Relaxed point defects in GaN (P63mc)

Each is one defect in a periodic cell, named by the atoms that it adds and removes. Nearby atoms may have rearranged, and its site needn't be the most stable one. Unless it was free, the lattice is the bulk crystal's, which may come from another functional.

Cu in place of one Ga atom (CuGa35N36, charge +1, atomic moments summing to 2.5 μB), relaxed in HSE06:
72
Lattice="9.5494 0 0 4.7747 8.27 0 0 0 10.3666" pbc="T T T"
Ga 3.202 1.869 0.018
Ga 6.358 1.866 0.017
Ga 4.786 4.602 0.004
Ga 7.945 4.602 0.011
Ga 11.176 4.593 0.016
Ga 6.367 7.333 0.011
Ga 12.751 7.327 0.015
Ga 9.554 7.352 0.009
N 3.191 1.841 1.956
N 6.364 1.84 1.955
N 9.552 1.833 1.951
N 4.779 4.594 1.954
N 7.958 4.594 1.952
N 11.15 4.593 1.955
N 6.371 7.344 1.952
N 9.554 7.35 1.957
N 12.736 7.343 1.954
Ga 1.618 0.903 2.58
Ga 4.778 0.915 2.6
Ga 7.937 0.903 2.583
Ga 3.192 3.677 2.603
Ga 6.367 3.678 2.602
Ga 9.552 3.698 2.583
Ga 4.78 6.428 2.599
Ga 7.964 6.431 2.597
Ga 11.142 6.431 2.599
N 1.598 0.923 4.53
N 4.782 0.921 4.549
N 7.966 0.922 4.532
N 6.375 3.679 4.55
N 9.558 3.676 4.533
N 4.784 6.435 4.547
N 7.966 6.435 4.547
N 11.149 6.435 4.548
N 3.192 3.68 4.55
Ga 3.191 1.842 5.178
Ga 6.373 1.842 5.179
Ga 9.556 1.839 5.164
Ga 4.783 4.598 5.187
Ga 7.965 4.598 5.181
Ga 11.15 4.597 5.18
Ga 6.373 7.352 5.178
Ga 9.557 7.353 5.186
Ga 12.742 7.351 5.178
N 3.184 1.837 7.137
N 6.368 1.836 7.139
N 9.55 1.834 7.121
N 4.778 4.593 7.139
N 7.962 4.591 7.141
N 11.143 4.591 7.139
N 9.552 7.35 7.14
N 12.734 7.349 7.136
N 6.369 7.352 7.138
Ga 1.589 0.922 7.743
Ga 7.963 0.918 7.742
Ga 9.553 3.665 7.744
Ga 4.776 0.916 7.766
Ga 3.189 3.675 7.771
Ga 6.367 3.676 7.771
Ga 4.778 6.43 7.768
Ga 7.962 6.432 7.77
Ga 11.142 6.431 7.766
N 1.613 0.921 9.722
N 4.779 0.92 9.728
N 7.942 0.911 9.721
N 3.198 3.683 9.727
N 6.373 3.681 9.727
N 9.562 3.693 9.718
N 4.784 6.436 9.725
N 7.968 6.436 9.727
N 11.145 6.433 9.727
Cu 9.549 1.837 10.359

Cu in place of one Ga atom (CuGa35N36, atomic moments summing to 1.7 μB), loosely relaxed in HSE06:
72
Lattice="9.5494 0 0 4.7747 8.27 0 0 0 10.3666" pbc="T T T"
Ga 6.386 1.857 0.008
Ga 4.773 4.587 0
Ga 7.955 4.606 0.011
Ga 11.145 4.593 0.011
Ga 12.76 7.345 0.005
N 3.185 1.838 1.948
N 6.364 1.843 1.955
N 9.543 1.865 1.957
N 4.772 4.593 1.954
N 7.948 4.606 1.962
N 11.145 4.602 1.959
N 6.366 7.348 1.95
N 9.552 7.353 1.953
N 12.737 7.353 1.954
Ga 1.591 0.919 2.566
Ga 4.775 0.92 2.59
Ga 7.957 0.925 2.577
Ga 3.182 3.674 2.593
Ga 6.365 3.68 2.596
Ga 9.544 3.693 2.584
Ga 4.777 6.431 2.59
Ga 7.959 6.439 2.595
Ga 11.144 6.437 2.594
N 1.595 0.923 4.528
N 4.783 0.923 4.544
N 7.967 0.925 4.536
N 3.187 3.679 4.546
N 6.372 3.68 4.549
N 9.555 3.684 4.543
N 4.78 6.432 4.542
N 7.967 6.438 4.547
N 11.149 6.437 4.548
Ga 3.188 1.84 5.177
Ga 6.375 1.841 5.181
Ga 9.558 1.845 5.175
Ga 4.779 4.596 5.184
Ga 7.964 4.6 5.186
Ga 11.145 4.598 5.186
Ga 6.371 7.354 5.174
Ga 9.557 7.356 5.185
Ga 12.741 7.356 5.178
N 3.188 1.831 7.131
N 6.374 1.834 7.139
N 9.56 1.835 7.13
N 4.773 4.587 7.137
N 7.96 4.589 7.14
N 11.138 4.589 7.144
N 6.369 7.338 7.123
N 9.553 7.348 7.138
N 12.737 7.347 7.134
Ga 1.6 0.902 7.772
Ga 4.78 0.916 7.774
Ga 7.974 0.918 7.762
Ga 3.181 3.668 7.774
Ga 6.368 3.674 7.775
Ga 9.547 3.666 7.791
Ga 4.78 6.425 7.77
Ga 7.961 6.428 7.777
Ga 11.145 6.43 7.775
N 1.635 0.858 9.706
N 4.797 0.923 9.729
N 7.958 0.908 9.722
N 3.181 3.669 9.728
N 6.37 3.682 9.729
N 9.531 3.722 9.748
N 4.785 6.42 9.724
N 7.973 6.431 9.727
N 11.156 6.438 9.73
Cu 9.606 1.853 10.344
Ga 3.181 1.831 10.362
Ga 6.378 7.336 10.361
Ga 9.557 7.352 10.364

Cu in place of one Ga atom (CuGa35N36, charge -1, atomic moments summing to 0.9 μB), loosely relaxed in HSE06:
72
Lattice="9.5494 0 0 4.7747 8.27 0 0 0 10.3666" pbc="T T T"
Cu 9.544 1.828 0.004
N 6.376 1.836 1.947
N 9.554 7.351 1.949
N 12.739 7.355 1.948
N 3.19 1.834 1.954
N 4.776 4.592 1.953
N 7.959 4.598 1.958
N 11.145 4.598 1.954
N 6.372 7.346 1.958
N 9.569 1.847 2.05
Ga 1.586 0.923 2.592
Ga 4.783 0.921 2.58
Ga 7.986 0.932 2.583
Ga 3.181 3.672 2.585
Ga 6.373 3.673 2.584
Ga 9.553 3.665 2.592
Ga 4.778 6.435 2.584
Ga 7.962 6.432 2.588
Ga 11.149 6.434 2.581
N 4.785 0.922 4.539
N 7.96 0.918 4.549
N 3.191 3.678 4.543
N 6.373 3.68 4.54
N 4.784 6.433 4.54
N 7.969 6.437 4.544
N 11.15 6.437 4.539
N 1.613 0.915 4.558
N 9.558 3.694 4.558
Ga 3.194 1.839 5.187
Ga 6.375 1.841 5.179
Ga 9.561 1.844 5.167
Ga 4.781 4.596 5.182
Ga 7.966 4.6 5.186
Ga 11.148 4.601 5.187
Ga 6.376 7.353 5.185
Ga 9.559 7.355 5.183
Ga 12.741 7.355 5.179
N 3.188 1.836 7.135
N 6.364 1.839 7.127
N 9.555 1.839 7.117
N 4.773 4.59 7.136
N 7.951 4.595 7.13
N 11.145 4.595 7.135
N 6.366 7.34 7.13
N 9.552 7.349 7.137
N 12.736 7.343 7.126
Ga 1.587 0.914 7.791
Ga 4.778 0.92 7.782
Ga 7.968 0.921 7.765
Ga 3.18 3.671 7.78
Ga 6.369 3.673 7.777
Ga 9.546 3.671 7.795
Ga 4.777 6.43 7.777
Ga 7.957 6.429 7.786
Ga 11.146 6.43 7.783
N 1.638 0.867 9.703
N 4.787 0.926 9.732
N 7.947 0.907 9.682
N 3.181 3.672 9.732
N 6.366 3.68 9.729
N 9.533 3.746 9.704
N 4.78 6.424 9.729
N 7.963 6.435 9.733
N 11.155 6.437 9.732
Ga 3.164 1.823 10.36
Ga 6.399 1.836 10.353
Ga 4.773 4.59 10.363
Ga 7.972 4.594 10.363
Ga 11.12 4.585 10.36
Ga 6.373 7.36 10.363
Ga 9.556 7.353 10.356
Ga 12.749 7.375 10.353

Cu in place of one Ga atom (CuGa35N36, charge -2), loosely relaxed in HSE06:
72
Lattice="9.5494 0 0 4.7747 8.27 0 0 0 10.3666" pbc="T T T"
Cu 9.574 1.854 0.069
N 9.552 7.349 1.947
N 3.19 1.834 1.955
N 6.365 1.835 1.954
N 4.777 4.593 1.953
N 7.959 4.596 1.957
N 11.145 4.596 1.956
N 6.371 7.347 1.957
N 12.732 7.347 1.954
N 9.551 1.834 2.112
Ga 1.575 0.929 2.579
Ga 4.778 0.919 2.577
Ga 7.979 0.928 2.578
Ga 3.179 3.67 2.578
Ga 6.375 3.67 2.577
Ga 9.552 3.651 2.578
Ga 4.777 6.439 2.578
Ga 7.959 6.43 2.578
Ga 11.146 6.43 2.577
N 4.783 0.919 4.538
N 3.194 3.68 4.537
N 6.373 3.679 4.537
N 4.783 6.433 4.538
N 7.968 6.436 4.539
N 11.147 6.436 4.538
N 1.618 0.913 4.557
N 7.949 0.912 4.556
N 9.558 3.698 4.557
Ga 3.193 1.839 5.185
Ga 6.373 1.838 5.184
Ga 9.557 1.84 5.157
Ga 4.783 4.597 5.182
Ga 7.967 4.599 5.185
Ga 11.148 4.6 5.185
Ga 6.377 7.355 5.185
Ga 9.557 7.353 5.187
Ga 12.738 7.354 5.184
N 3.194 1.842 7.125
N 6.361 1.841 7.124
N 9.552 1.836 7.103
N 4.777 4.593 7.134
N 7.951 4.596 7.125
N 11.153 4.596 7.125
N 6.368 7.339 7.125
N 9.552 7.349 7.14
N 12.736 7.339 7.124
Ga 1.585 0.923 7.799
Ga 4.777 0.924 7.796
Ga 7.97 0.922 7.799
Ga 3.183 3.672 7.781
Ga 6.372 3.671 7.78
Ga 9.552 3.664 7.799
Ga 4.777 6.436 7.78
Ga 7.955 6.427 7.797
Ga 11.149 6.427 7.796
N 1.692 0.865 9.676
N 4.782 0.931 9.739
N 7.88 0.872 9.678
N 3.196 3.681 9.729
N 6.368 3.68 9.728
N 9.555 3.786 9.676
N 4.781 6.429 9.728
N 7.957 6.429 9.738
N 11.157 6.429 9.739
Ga 9.555 7.352 10.346
Ga 3.155 1.825 10.352
Ga 6.41 1.825 10.351
Ga 4.782 4.597 10.359
Ga 7.994 4.572 10.353
Ga 11.118 4.573 10.352
Ga 6.366 7.391 10.353
Ga 12.745 7.393 10.351
